Relaxed point defects in GeSn2O6 (P321)

Each is one defect in a periodic cell, named by the atoms that it adds and removes. Nearby atoms may have rearranged, and its site needn't be the most stable one. Unless it was free, the lattice is the bulk crystal's, which may come from another functional.

One O vacancy (Ge9O53Sn18, charge +2), loosely relaxed in r2SCAN:
80
Lattice="8.6134 0 -4.6144 -4.3067 7.4594 -4.6144 4.3067 7.4594 4.6144" pbc="T T T"
Sn 5.563 9.555 -7.026
Sn 5.657 5.207 -6.854
Sn 1.741 7.46 -6.948
O 4.23 4.064 -5.915
O 0.223 6.51 -5.871
O 1.407 9.206 -5.915
O 7.214 9.189 -5.88
O 7.196 4.336 -5.792
O 3.018 6.588 -5.66
O 5.724 6.853 -5.684
O 4.231 9.117 -5.615
Sn -1.121 7.408 -4.659
Sn 7.028 2.694 -4.613
Sn 2.725 4.755 -4.623
Ge 4.299 7.481 -4.613
Sn 7.42 7.532 -4.647
Sn 2.708 10.186 -4.622
Sn 7.281 12.244 -4.418
O -2.823 8.097 -3.67
O 7.399 0.921 -3.551
O 4.165 5.897 -3.61
O 5.716 8.139 -3.575
O 2.989 8.374 -3.6
O 8.596 13.425 -3.514
O 2.868 3.115 -3.408
O 5.578 3.434 -3.397
O 7.162 5.85 -3.419
O 8.793 8.341 -3.375
O 0.143 8.381 -3.378
O 7.166 10.525 -3.414
O 1.224 10.893 -3.409
O 4.285 10.87 -3.411
O 5.751 13.14 -3.374
O 8.584 3.422 -3.254
O 1.398 5.723 -3.328
O -1.314 5.801 -3.322
Ge 4.309 2.468 -2.358
Ge 8.439 5.084 -2.434
Sn 1.31 2.243 -2.325
Ge 0.023 4.976 -2.27
Sn 5.522 5.228 -2.301
Sn 10.349 7.432 -2.286
Sn 1.709 7.48 -2.298
Sn 5.576 9.681 -2.293
Ge 8.623 9.918 -2.318
Ge -0.029 9.954 -2.337
Ge 4.317 12.408 -2.306
Sn 1.302 12.674 -2.335
O 2.988 1.623 -1.299
O 4.241 4.035 -1.269
O 7.276 9.084 -1.288
O 1.353 9.228 -1.269
O 10.013 9.184 -1.271
O -0.102 11.548 -1.278
O 2.861 11.781 -1.254
O 1.269 4.026 -1.203
O 7.179 4.368 -1.245
O 0.182 6.549 -1.184
O 8.792 6.467 -1.224
O 5.578 11.479 -1.243
O 1.439 14.219 -1.062
O -0.115 1.586 -1.034
O 11.618 6.541 -0.97
O 2.994 6.559 -1.026
O 5.716 6.772 -1.027
O 4.148 9.024 -1.031
Sn 2.744 4.737 -0.008
Sn 7.43 7.449 0
Ge 4.291 7.458 0.007
Sn 2.732 10.178 0.013
O 4.156 5.886 1.043
O 5.724 8.129 1.025
O 2.991 8.341 1.042
O 8.824 8.363 1.187
O 1.244 10.896 1.224
O 2.79 3.152 1.29
O 7.295 5.801 1.262
O 4.245 10.856 1.289
O 1.422 5.608 1.41
Ge 4.345 7.473 4.567

One O vacancy (Ge9O53Sn18, charge +1, atomic moments summing to 0.7 μB), loosely relaxed in r2SCAN:
80
Lattice="8.6134 0 -4.6144 -4.3067 7.4594 -4.6144 4.3067 7.4594 4.6144" pbc="T T T"
Sn 5.593 9.612 -6.986
Sn 5.601 5.213 -6.917
Sn 1.732 7.464 -6.93
O 4.245 4.059 -5.893
O 1.409 9.215 -5.904
O 7.254 9.158 -5.886
O 7.166 4.347 -5.813
O 0.202 6.532 -5.835
O 3.021 6.584 -5.652
O 5.722 6.821 -5.68
O 4.23 9.098 -5.617
Sn 7.033 2.702 -4.623
Sn 2.733 4.751 -4.622
Sn -1.153 7.43 -4.635
Ge 4.308 7.47 -4.613
Sn 7.425 7.508 -4.643
Sn 2.732 10.181 -4.615
Sn 7.063 12.184 -4.6
O 7.365 0.914 -3.557
O 4.172 5.892 -3.597
O -2.864 8.097 -3.617
O 5.725 8.13 -3.577
O 3 8.363 -3.596
O 8.493 13.336 -3.596
O 2.864 3.119 -3.395
O 5.584 3.432 -3.39
O 7.205 5.838 -3.393
O 8.795 8.344 -3.385
O 0.155 8.383 -3.383
O 7.177 10.535 -3.38
O 1.253 10.893 -3.42
O 4.287 10.874 -3.388
O 8.582 3.417 -3.273
O 1.394 5.711 -3.325
O -1.331 5.808 -3.324
O 5.71 13.179 -3.33
Ge 8.491 5.06 -2.391
Sn 1.302 2.242 -2.311
Ge 4.31 2.476 -2.348
Ge 0.001 4.973 -2.268
Sn 5.552 5.225 -2.303
Sn 1.712 7.467 -2.308
Sn 10.345 7.452 -2.302
Sn 5.603 9.693 -2.301
Ge 8.619 9.93 -2.325
Ge 0.002 9.959 -2.34
Ge 4.32 12.429 -2.286
Sn 1.302 12.682 -2.322
O 2.982 1.639 -1.282
O 4.247 4.047 -1.273
O 7.284 9.08 -1.274
O 1.385 9.215 -1.283
O 10.008 9.193 -1.272
O -0.038 11.528 -1.292
O 1.263 4.03 -1.201
O 7.192 4.362 -1.233
O 0.185 6.543 -1.193
O 8.799 6.489 -1.22
O 5.576 11.485 -1.222
O 2.87 11.79 -1.243
O -0.11 1.584 -1.017
O 3 6.562 -1.031
O 11.625 6.578 -1.031
O 5.727 6.771 -1.028
O 4.173 9.028 -1.038
O 1.434 14.233 -1.046
Sn 2.747 4.742 -0.01
Ge 4.302 7.461 0.001
Sn 7.439 7.452 0.007
Sn 2.74 10.178 0.002
O 4.171 5.886 1.028
O 5.727 8.134 1.03
O 3 8.35 1.026
O 8.811 8.376 1.206
O 1.266 10.875 1.227
O 2.821 3.146 1.267
O 7.287 5.813 1.276
O 4.245 10.855 1.292
O 1.426 5.63 1.378
Ge 4.314 7.447 4.591

One Ge vacancy (Ge8O54Sn18, charge -4), loosely relaxed in r2SCAN:
80
Lattice="8.6134 0 -4.6144 -4.3067 7.4594 -4.6144 4.3067 7.4594 4.6144" pbc="T T T"
Sn 5.599 5.225 -6.929
Sn 1.679 7.47 -6.906
Sn 5.499 9.914 -6.945
O 7.249 9.075 -5.953
O 4.275 4.068 -5.88
O 7.155 4.336 -5.887
O 1.363 9.204 -5.877
O 0.16 6.552 -5.769
O 5.682 6.816 -5.714
O 4.123 9.016 -5.69
O 2.979 6.573 -5.631
O 5.611 11.387 -5.646
Sn 7.045 2.684 -4.648
Sn 2.794 4.762 -4.587
Sn -1.217 7.502 -4.583
Ge 4.305 7.476 -4.627
Sn 7.413 7.474 -4.644
Sn 2.759 10.2 -4.628
Sn 7.014 12.21 -4.624
O 7.236 0.811 -3.644
O 4.234 5.896 -3.588
O -2.919 8.181 -3.587
O 5.696 8.244 -3.643
O 2.993 8.36 -3.59
O 8.49 13.332 -3.588
O 8.487 3.296 -3.496
O 7.222 5.917 -3.495
O 2.851 3.109 -3.411
O 5.562 3.407 -3.422
O 0.189 8.375 -3.411
O 8.782 8.396 -3.42
O 1.406 5.705 -3.342
O -1.336 5.827 -3.342
O 7.204 10.603 -3.341
O 1.273 10.838 -3.342
O 4.219 10.85 -3.237
O 5.719 13.146 -3.236
Sn 1.29 2.238 -2.311
Ge 4.309 2.523 -2.328
Ge 0.001 4.974 -2.275
Sn 5.831 5.199 -2.334
Sn 10.2 7.268 -2.332
Sn 1.726 7.459 -2.315
Sn 5.631 9.727 -2.293
Ge -0.034 9.931 -2.328
Ge 8.644 9.926 -2.329
Sn 1.301 12.639 -2.292
Ge 4.306 12.432 -2.211
O 2.954 1.669 -1.264
O 1.284 4.031 -1.271
O 4.235 4.104 -1.339
O 0.177 6.558 -1.272
O 7.29 9.135 -1.261
O 1.385 9.184 -1.266
O 10.049 9.201 -1.341
O -0.041 11.499 -1.262
O 5.591 11.5 -1.155
O 2.857 11.784 -1.155
O -0.131 1.513 -1.099
O 11.664 6.523 -1.076
O 3.063 6.591 -1.098
O 5.748 6.839 -1.074
O 7.056 4.366 -1.037
O 8.87 6.628 -1.029
O 4.202 9.051 -1.016
O 1.431 14.214 -1.016
Sn 2.768 4.762 -0.029
Sn 7.452 7.43 -0.007
Ge 4.324 7.453 -0.011
Ge 12.906 7.45 -0.012
Sn 2.725 10.116 0.03
O 4.292 5.863 0.971
O 5.743 8.149 1.028
O 2.989 8.303 1.027
O 1.513 5.705 1.12
O 2.879 3.115 1.194
O 1.265 10.896 1.202
O 8.749 8.397 1.275
O 4.236 10.849 1.275
O 7.287 5.836 1.377

One Ge vacancy (Ge8O54Sn18, charge -3, atomic moments summing to 0.8 μB), loosely relaxed in r2SCAN:
80
Lattice="8.6134 0 -4.6144 -4.3067 7.4594 -4.6144 4.3067 7.4594 4.6144" pbc="T T T"
Sn 5.509 9.888 -6.95
Sn 5.602 5.225 -6.926
Sn 1.685 7.465 -6.905
O 4.27 4.066 -5.885
O 7.154 4.342 -5.868
O 7.245 9.094 -5.948
O 1.367 9.201 -5.881
O 0.161 6.548 -5.781
O 5.695 6.809 -5.695
O 4.142 9.026 -5.676
O 5.622 11.439 -5.705
O 2.987 6.572 -5.63
Sn 7.036 2.681 -4.649
Sn 2.789 4.76 -4.588
Sn -1.21 7.496 -4.587
Ge 4.309 7.474 -4.621
Sn 7.417 7.492 -4.647
Sn 2.75 10.187 -4.623
Sn 7.032 12.211 -4.617
O 7.248 0.824 -3.63
O 4.236 5.893 -3.583
O -2.914 8.181 -3.583
O 5.703 8.231 -3.631
O 2.997 8.356 -3.586
O 8.493 13.338 -3.584
O 8.477 3.319 -3.47
O 7.242 5.92 -3.473
O 2.85 3.109 -3.407
O 5.563 3.411 -3.424
O 0.187 8.374 -3.404
O 8.786 8.395 -3.422
O 7.196 10.596 -3.355
O 1.271 10.847 -3.353
O 1.407 5.701 -3.332
O -1.333 5.829 -3.334
O 4.233 10.854 -3.265
O 5.709 13.156 -3.266
Sn 1.289 2.238 -2.309
Ge 4.31 2.515 -2.334
Ge 0 4.973 -2.267
Sn 5.806 5.199 -2.33
Sn 10.215 7.295 -2.33
Sn 1.724 7.458 -2.312
Sn 5.624 9.724 -2.29
Ge -0.027 9.935 -2.332
Ge 8.639 9.931 -2.331
Sn 1.304 12.646 -2.292
Ge 4.306 12.431 -2.227
O 2.959 1.664 -1.27
O 1.277 4.026 -1.25
O 4.247 4.098 -1.335
O 7.287 9.132 -1.266
O 1.384 9.189 -1.269
O 10.038 9.192 -1.333
O -0.041 11.504 -1.266
O 0.184 6.554 -1.25
O 5.592 11.504 -1.169
O 2.86 11.783 -1.169
O -0.131 1.524 -1.084
O 7.087 4.34 -1.08
O 11.645 6.534 -1.062
O 3.046 6.583 -1.077
O 8.818 6.606 -1.092
O 5.745 6.821 -1.062
O 4.197 9.045 -1.015
O 1.428 14.219 -1.015
Sn 2.779 4.749 -0.033
Sn 7.444 7.442 -0.003
Ge 4.319 7.451 -0.006
Ge 12.908 7.455 -0.006
Sn 2.726 10.123 0.026
O 4.273 5.864 0.985
O 5.736 8.146 1.03
O 2.984 8.302 1.03
O 1.499 5.682 1.147
O 2.876 3.115 1.193
O 1.267 10.896 1.207
O 8.758 8.392 1.26
O 4.233 10.848 1.282
O 7.284 5.828 1.353

One Sn vacancy (Ge9O54Sn17, charge -4), loosely relaxed in r2SCAN:
80
Lattice="8.6134 0 -4.6144 -4.3067 7.4594 -4.6144 4.3067 7.4594 4.6144" pbc="T T T"
Sn 5.616 5.207 -6.883
Sn 1.731 7.456 -6.926
Sn 5.664 9.742 -6.943
O 4.203 4.073 -5.887
O 0.172 6.559 -5.877
O 7.291 9.104 -5.905
O 1.401 9.202 -5.945
O 7.163 4.339 -5.821
O 5.566 11.507 -5.804
O 3.021 6.579 -5.67
O 5.707 6.794 -5.654
O 4.227 9.045 -5.726
Sn 7.47 7.434 -4.66
Sn 7.062 2.731 -4.625
Sn 2.687 4.802 -4.576
Ge -4.29 7.465 -4.616
Sn -1.136 7.481 -4.583
Ge 4.289 7.496 -4.586
Sn 2.74 10.095 -4.586
Sn 7.078 12.201 -4.625
O 7.304 0.896 -3.607
O 4.243 5.857 -3.641
O 5.792 8.137 -3.602
O -2.894 8.171 -3.602
O 3.126 8.422 -3.575
O 8.502 13.355 -3.573
O 0.166 8.436 -3.503
O 2.862 3.09 -3.435
O 5.575 3.408 -3.408
O 1.346 5.665 -3.441
O 8.758 8.374 -3.351
O 7.15 10.574 -3.402
O 1.294 10.891 -3.396
O 4.264 10.899 -3.353
O 8.551 3.409 -3.328
O -1.361 5.84 -3.32
O 7.255 5.806 -3.28
O 5.725 13.175 -3.348
Sn 1.254 2.272 -2.36
Ge 4.289 2.462 -2.36
Ge 0.095 5.123 -2.289
Sn 5.565 5.201 -2.288
Sn 10.308 7.463 -2.309
Sn 5.556 9.681 -2.332
Ge 0.126 9.8 -2.336
Ge 8.586 9.958 -2.326
Ge 4.318 12.439 -2.277
Sn 1.299 12.646 -2.284
Ge 8.582 4.969 -2.241
O 2.937 1.615 -1.35
O 4.251 4.004 -1.29
O 7.251 9.109 -1.28
O 9.996 9.215 -1.27
O -0.076 11.529 -1.278
O 5.59 11.488 -1.261
O 1.267 4.016 -1.232
O 7.147 4.306 -1.193
O 8.776 6.544 -1.181
O 1.383 9.268 -1.18
O 2.884 11.827 -1.208
O 0.165 6.491 -1.122
O -0.12 1.573 -1.035
O 3.072 6.471 -1.029
O 11.605 6.588 -1.013
O 5.745 6.764 -1.025
O 4.235 9.05 -0.97
O 1.437 14.226 -1.009
Sn 2.725 4.788 -0.018
Ge 4.238 7.413 -0.04
Sn 7.399 7.47 0.011
Sn 2.702 10.143 -0.018
O 5.699 8.121 1.031
O 4.203 5.886 1.102
O 3.001 8.338 1.061
O 2.873 3.17 1.215
O 8.799 8.366 1.184
O 1.377 5.701 1.342
O 7.279 5.823 1.284
O 1.242 10.899 1.253
O 4.169 10.853 1.294

One Sn vacancy (Ge9O54Sn17, charge -3, atomic moments summing to 0.8 μB), loosely relaxed in r2SCAN:
80
Lattice="8.6134 0 -4.6144 -4.3067 7.4594 -4.6144 4.3067 7.4594 4.6144" pbc="T T T"
Sn 5.612 5.216 -6.889
Sn 1.731 7.458 -6.924
Sn 5.649 9.734 -6.943
O 4.218 4.07 -5.889
O 0.176 6.55 -5.86
O 7.29 9.099 -5.904
O 1.392 9.201 -5.931
O 7.174 4.354 -5.823
O 5.573 11.504 -5.814
O 3.021 6.574 -5.668
O 4.222 9.041 -5.719
O 5.709 6.794 -5.645
Sn 7.062 2.73 -4.626
Sn 2.707 4.794 -4.585
Sn 7.452 7.445 -4.643
Sn -1.152 7.473 -4.597
Ge 4.279 7.495 -4.579
Sn 2.746 10.102 -4.59
Sn 7.07 12.202 -4.621
O 7.304 0.897 -3.605
O 4.234 5.858 -3.631
O 5.777 8.141 -3.593
O -2.891 8.163 -3.6
O 3.092 8.415 -3.581
O 8.5 13.353 -3.577
O 0.16 8.43 -3.483
O 2.861 3.097 -3.428
O 5.579 3.409 -3.407
O 1.348 5.684 -3.434
O 8.77 8.38 -3.37
O 7.156 10.574 -3.4
O 1.296 10.875 -3.38
O 8.554 3.411 -3.334
O -1.353 5.842 -3.321
O 7.262 5.809 -3.292
O 4.267 10.893 -3.348
O 5.721 13.176 -3.343
Sn 1.262 2.263 -2.356
Ge 4.294 2.467 -2.357
Ge 0.077 5.092 -2.297
Sn 5.572 5.202 -2.292
Sn 10.312 7.461 -2.31
Sn 5.566 9.686 -2.322
Ge 0.095 9.831 -2.329
Ge 8.595 9.958 -2.33
Ge 4.318 12.436 -2.277
Sn 1.298 12.65 -2.287
Ge 8.589 4.97 -2.245
O 2.944 1.621 -1.336
O 4.254 4.012 -1.287
O 7.261 9.107 -1.283
O 10.005 9.217 -1.277
O -0.075 11.52 -1.278
O 1.273 4.029 -1.242
O 7.151 4.311 -1.198
O 8.779 6.545 -1.189
O 1.37 9.246 -1.183
O 5.591 11.492 -1.249
O 2.878 11.818 -1.208
O 0.162 6.491 -1.131
O -0.117 1.576 -1.035
O 3.043 6.49 -1.024
O 11.609 6.582 -1.018
O 5.741 6.766 -1.03
O 4.224 9.053 -0.978
O 1.433 14.226 -1.013
Ge 0.011 0.005 -0.002
Sn 2.734 4.787 -0.018
Ge 4.242 7.416 -0.043
Sn 7.404 7.466 0.009
Sn 2.715 10.148 -0.011
O 5.7 8.123 1.026
O 4.204 5.881 1.091
O 3.004 8.342 1.057
O 2.876 3.151 1.21
O 8.796 8.366 1.192
O 1.253 10.9 1.246
O 1.378 5.701 1.327
O 7.279 5.82 1.288
O 4.186 10.858 1.292

One interstitial O atom (Ge9O55Sn18, charge -2), loosely relaxed in r2SCAN:
82
Lattice="8.6134 0 -4.6144 -4.3067 7.4594 -4.6144 4.3067 7.4594 4.6144" pbc="T T T"
Ge 4.286 7.471 -9.166
O 3.665 8.602 -7.598
Sn 1.884 7.506 -7.102
Sn 5.487 9.612 -6.961
Sn 5.615 5.224 -6.897
O 4.186 4.109 -5.943
O 0.266 6.56 -5.858
O 7.243 9.064 -5.913
O 1.449 9.191 -5.918
O 5.585 11.48 -5.858
O 7.162 4.316 -5.789
O 3.006 6.623 -5.604
O 5.729 6.786 -5.608
O 4.374 9.159 -5.316
Sn 7.065 12.188 -4.662
Sn 7.063 2.597 -4.552
Sn 2.735 4.774 -4.613
Sn -1.109 7.416 -4.648
Sn 7.452 7.478 -4.574
Sn 2.743 10.165 -4.573
Ge 4.32 7.465 -4.546
O 4.196 5.861 -3.558
O -2.72 8.084 -3.623
O 5.755 8.057 -3.46
O 3.008 8.333 -3.507
O 8.46 13.367 -3.545
O 2.871 3.132 -3.389
O 5.589 3.403 -3.39
O 8.62 3.508 -3.409
O 0.215 8.354 -3.397
O 8.811 8.365 -3.36
O 7.128 10.547 -3.431
O 1.269 10.856 -3.367
O 1.385 5.689 -3.306
O -1.309 5.785 -3.304
O 7.29 5.83 -3.3
O 4.22 10.867 -3.259
O 5.747 13.107 -3.302
Ge 8.589 9.973 -2.398
Sn 1.33 2.245 -2.291
Ge 4.322 2.48 -2.312
Ge 8.658 4.995 -2.286
Sn 5.628 5.204 -2.278
Sn 1.708 7.429 -2.27
Sn 5.586 9.696 -2.284
Ge -0.029 9.898 -2.336
Ge -0.015 4.943 -2.225
Ge 4.318 12.453 -2.241
Sn 1.26 12.665 -2.243
Sn 10.419 7.494 -2.068
O 10.039 9.423 -1.452
O 2.998 1.66 -1.259
O 4.259 4.055 -1.264
O 7.285 9.119 -1.269
O 1.385 9.171 -1.251
O 1.3 4.037 -1.209
O 7.192 4.322 -1.217
O 0.174 6.521 -1.182
O 8.798 6.531 -1.171
O -0.023 11.412 -1.249
O 5.569 11.477 -1.172
O 2.866 11.806 -1.172
O -0.058 1.571 -0.99
O 3.012 6.548 -1.012
O 5.741 6.788 -1.017
O 4.178 9.025 -0.988
O 1.471 14.225 -1.005
Ge 4.3 7.445 0.029
Sn 7.431 7.456 0.025
Sn 2.716 10.152 0.036
Sn 2.729 4.746 0.059
O 10.906 7.862 0.063
O 4.277 5.815 0.945
O 5.729 8.137 1.052
O 3.007 8.321 1.078
O 1.212 10.968 1.132
O 2.838 3.098 1.239
O 1.432 5.793 1.328
O 7.27 5.809 1.318
O 8.739 8.38 1.267
O 4.235 10.825 1.326
O 3.323 6.299 3.314

One interstitial O atom (Ge9O55Sn18, charge -1, atomic moments summing to 0.9 μB), loosely relaxed in r2SCAN:
82
Lattice="8.6134 0 -4.6144 -4.3067 7.4594 -4.6144 4.3067 7.4594 4.6144" pbc="T T T"
O 3.404 8.876 -7.289
Sn 1.812 7.498 -6.956
Sn 5.509 9.648 -6.968
Sn 5.607 5.214 -6.908
O 4.218 4.08 -5.922
O 7.236 9.072 -5.918
O 5.593 11.49 -5.869
O 7.161 4.313 -5.81
O 0.23 6.547 -5.832
O 1.332 9.185 -5.793
O 3.035 6.588 -5.606
O 5.729 6.773 -5.616
O 4.415 9.152 -5.314
Sn 2.745 4.751 -4.601
Sn -1.145 7.438 -4.626
Sn 7.444 7.469 -4.594
Sn 2.748 10.153 -4.586
Sn 7.047 12.184 -4.641
Sn 7.08 2.655 -4.541
Ge 4.333 7.445 -4.538
O 4.199 5.853 -3.553
O -2.88 8.076 -3.627
O 8.494 13.334 -3.604
O 8.675 3.532 -3.456
O 5.764 8.047 -3.463
O 2.999 8.322 -3.536
O 2.877 3.111 -3.392
O 5.585 3.404 -3.372
O 0.171 8.344 -3.369
O 8.811 8.372 -3.388
O 7.155 10.544 -3.42
O 1.269 10.845 -3.383
O 1.386 5.697 -3.322
O -1.329 5.804 -3.314
O 7.298 5.831 -3.299
O 4.234 10.861 -3.276
O 5.749 13.133 -3.291
Ge 8.613 9.953 -2.362
Sn 1.312 2.249 -2.314
Ge 4.31 2.479 -2.295
Ge 8.661 4.999 -2.29
Sn 5.632 5.199 -2.28
Sn 1.707 7.433 -2.277
Sn 5.605 9.694 -2.298
Ge -0.033 9.909 -2.33
Sn 1.3 12.627 -2.313
Ge -0.012 4.954 -2.248
Sn 10.378 7.484 -2.239
Ge 4.334 12.443 -2.249
O 2.962 1.644 -1.264
O 4.249 4.064 -1.267
O 7.295 9.106 -1.272
O 1.384 9.184 -1.264
O 10.024 9.289 -1.345
O -0.036 11.458 -1.27
O 1.3 4.04 -1.24
O 7.208 4.304 -1.237
O 0.174 6.52 -1.191
O 8.844 6.545 -1.174
O 5.585 11.476 -1.184
O 2.871 11.803 -1.194
O 1.482 14.202 -1.071
O -0.069 1.572 -1.005
O 3.015 6.556 -1.019
O 5.763 6.765 -1.009
O 4.192 9.018 -1.017
Sn 2.73 4.74 0.03
Ge 4.322 7.442 0.005
Sn 7.458 7.463 0.024
Sn 2.735 10.157 0.005
O 11.187 7.924 0.354
O 4.248 5.834 0.97
O 5.741 8.137 1.036
O 3.032 8.343 1.046
O 2.843 3.085 1.219
O 1.253 10.91 1.184
O 1.419 5.775 1.277
O 7.298 5.801 1.291
O 8.784 8.381 1.266
O 4.239 10.843 1.295
O 3.185 6.371 3.333
Ge 4.329 7.377 4.514

One interstitial Ge atom (Ge10O54Sn18, charge +4), relaxed in r2SCAN:
82
Lattice="8.6134 0 -4.6144 -4.3067 7.4594 -4.6144 4.3067 7.4594 4.6144" pbc="T T T"
Sn 1.744 7.436 -6.97
Sn 5.632 5.225 -6.902
Sn 5.586 9.655 -6.912
O 4.258 4.062 -5.902
O 1.342 9.137 -5.928
O 7.272 9.167 -5.882
O 7.171 4.34 -5.823
O 0.211 6.591 -5.79
O 2.996 6.55 -5.668
O 5.74 6.832 -5.684
O 5.541 11.623 -5.736
O 4.166 9.063 -5.615
Sn 7 2.687 -4.654
Sn 7.442 7.512 -4.656
Sn 2.791 4.737 -4.583
Ge 4.317 7.443 -4.64
Sn -1.189 7.507 -4.585
Sn 2.566 9.975 -4.613
Sn 7.302 12.153 -4.613
Ge 4.303 12.432 -4.569
O 7.32 0.892 -3.594
O 4.213 5.883 -3.611
O 5.729 8.134 -3.597
O -2.894 8.161 -3.613
O 3.027 8.307 -3.554
O 8.515 13.385 -3.555
O 2.873 3.075 -3.413
O 8.568 3.345 -3.369
O 7.231 5.823 -3.37
O 0.208 8.409 -3.412
O 7.148 10.558 -3.419
O 1.263 10.907 -3.417
O 4.17 10.962 -3.382
O 5.649 13.049 -3.385
O 5.635 3.432 -3.33
O 1.406 5.691 -3.339
O -1.325 5.832 -3.342
O 8.768 8.323 -3.33
Ge 8.619 4.972 -2.633
Ge 4.301 2.482 -2.351
Sn 5.571 9.69 -2.359
Ge 0.005 9.943 -2.351
Ge 8.613 9.954 -2.351
Sn 1.303 12.71 -2.36
Sn 1.273 2.265 -2.286
Ge 0 4.972 -2.29
Sn 5.576 5.251 -2.293
Sn 1.708 7.428 -2.282
Sn 10.375 7.469 -2.297
Ge 4.31 12.43 -1.891
O 2.967 1.655 -1.288
O 4.302 4.038 -1.267
O 1.387 9.202 -1.287
O 7.243 9.186 -1.314
O 9.96 9.176 -1.269
O 0.026 11.516 -1.316
O 1.268 4.04 -1.209
O 0.173 6.537 -1.208
O 5.606 11.438 -1.175
O 2.799 11.806 -1.177
O -0.173 1.552 -1.069
O 7.285 4.304 -1.112
O 8.696 6.45 -1.117
O 3.049 6.532 -1.067
O 4.174 9.05 -1.057
O 1.442 14.236 -1.056
O 11.6 6.535 -1.003
O 5.768 6.785 -1.005
Sn 2.786 4.718 -0.041
Ge 4.29 7.46 -0.027
Sn 7.359 7.709 0.003
Sn 2.704 10.134 0.029
O 4.183 5.891 1.015
O 2.991 8.331 1.001
O 5.683 8.144 1.058
O 1.433 5.749 1.242
O 7.405 5.831 1.227
O 8.818 8.37 1.198
O 1.225 10.894 1.2
O 2.822 3.162 1.284
O 4.224 10.854 1.274
Ge 4.315 7.473 4.588

One interstitial Ge atom (Ge10O54Sn18, charge +2), relaxed in r2SCAN:
82
Lattice="8.6134 0 -4.6144 -4.3067 7.4594 -4.6144 4.3067 7.4594 4.6144" pbc="T T T"
Sn 1.75 7.435 -6.969
Sn 5.631 5.227 -6.902
Sn 5.582 9.66 -6.908
O 4.261 4.063 -5.896
O 1.342 9.134 -5.921
O 7.275 9.165 -5.879
O 7.172 4.343 -5.83
O 0.214 6.596 -5.783
O 2.999 6.546 -5.663
O 5.74 6.834 -5.689
O 5.545 11.614 -5.745
O 4.161 9.053 -5.622
Sn 6.995 2.688 -4.656
Sn 7.446 7.514 -4.657
Sn 2.792 4.734 -4.58
Ge 4.319 7.44 -4.64
Sn -1.187 7.51 -4.583
Sn 2.565 9.979 -4.607
Sn 7.3 12.15 -4.608
Ge 4.304 12.433 -4.581
O 7.323 0.894 -3.598
O 4.216 5.878 -3.61
O 5.726 8.128 -3.597
O -2.894 8.164 -3.609
O 3.03 8.303 -3.548
O 8.519 13.391 -3.549
O 2.871 3.071 -3.409
O 8.563 3.338 -3.391
O 7.229 5.831 -3.389
O 0.211 8.409 -3.408
O 7.148 10.551 -3.409
O 1.252 10.909 -3.41
O 4.164 10.955 -3.39
O 5.649 13.047 -3.385
O 5.628 3.433 -3.329
O 1.406 5.69 -3.34
O -1.324 5.833 -3.343
O 8.771 8.327 -3.329
Ge 8.619 4.97 -2.652
Sn 5.562 9.688 -2.359
Sn 1.303 12.717 -2.36
Sn 1.271 2.261 -2.287
Ge 4.304 2.481 -2.345
Ge 0 4.972 -2.294
Sn 5.583 5.252 -2.289
Sn 1.711 7.429 -2.282
Sn 10.371 7.463 -2.292
Ge 0.005 9.946 -2.346
Ge 8.61 9.954 -2.346
Ge 4.311 12.433 -1.892
O 2.966 1.658 -1.283
O 4.3 4.036 -1.264
O 1.384 9.199 -1.281
O 7.239 9.19 -1.31
O 9.958 9.18 -1.263
O 0.033 11.516 -1.309
O 1.266 4.037 -1.215
O 0.178 6.534 -1.215
O 5.609 11.439 -1.167
O 2.798 11.803 -1.173
O -0.175 1.549 -1.078
O 7.277 4.307 -1.124
O 3.052 6.532 -1.074
O 8.706 6.458 -1.126
O 4.168 9.049 -1.053
O 1.445 14.242 -1.051
O 11.611 6.534 -1.007
O 5.765 6.794 -1.006
Sn 2.785 4.714 -0.042
Ge 4.287 7.46 -0.026
Sn 7.363 7.71 0.01
Sn 2.7 10.134 0.032
O 4.18 5.892 1.013
O 2.985 8.33 1.003
O 5.675 8.142 1.065
O 1.44 5.747 1.222
O 7.403 5.835 1.225
O 8.824 8.376 1.207
O 1.222 10.897 1.204
O 2.822 3.159 1.286
O 4.223 10.854 1.273
Ge 4.317 7.476 4.588
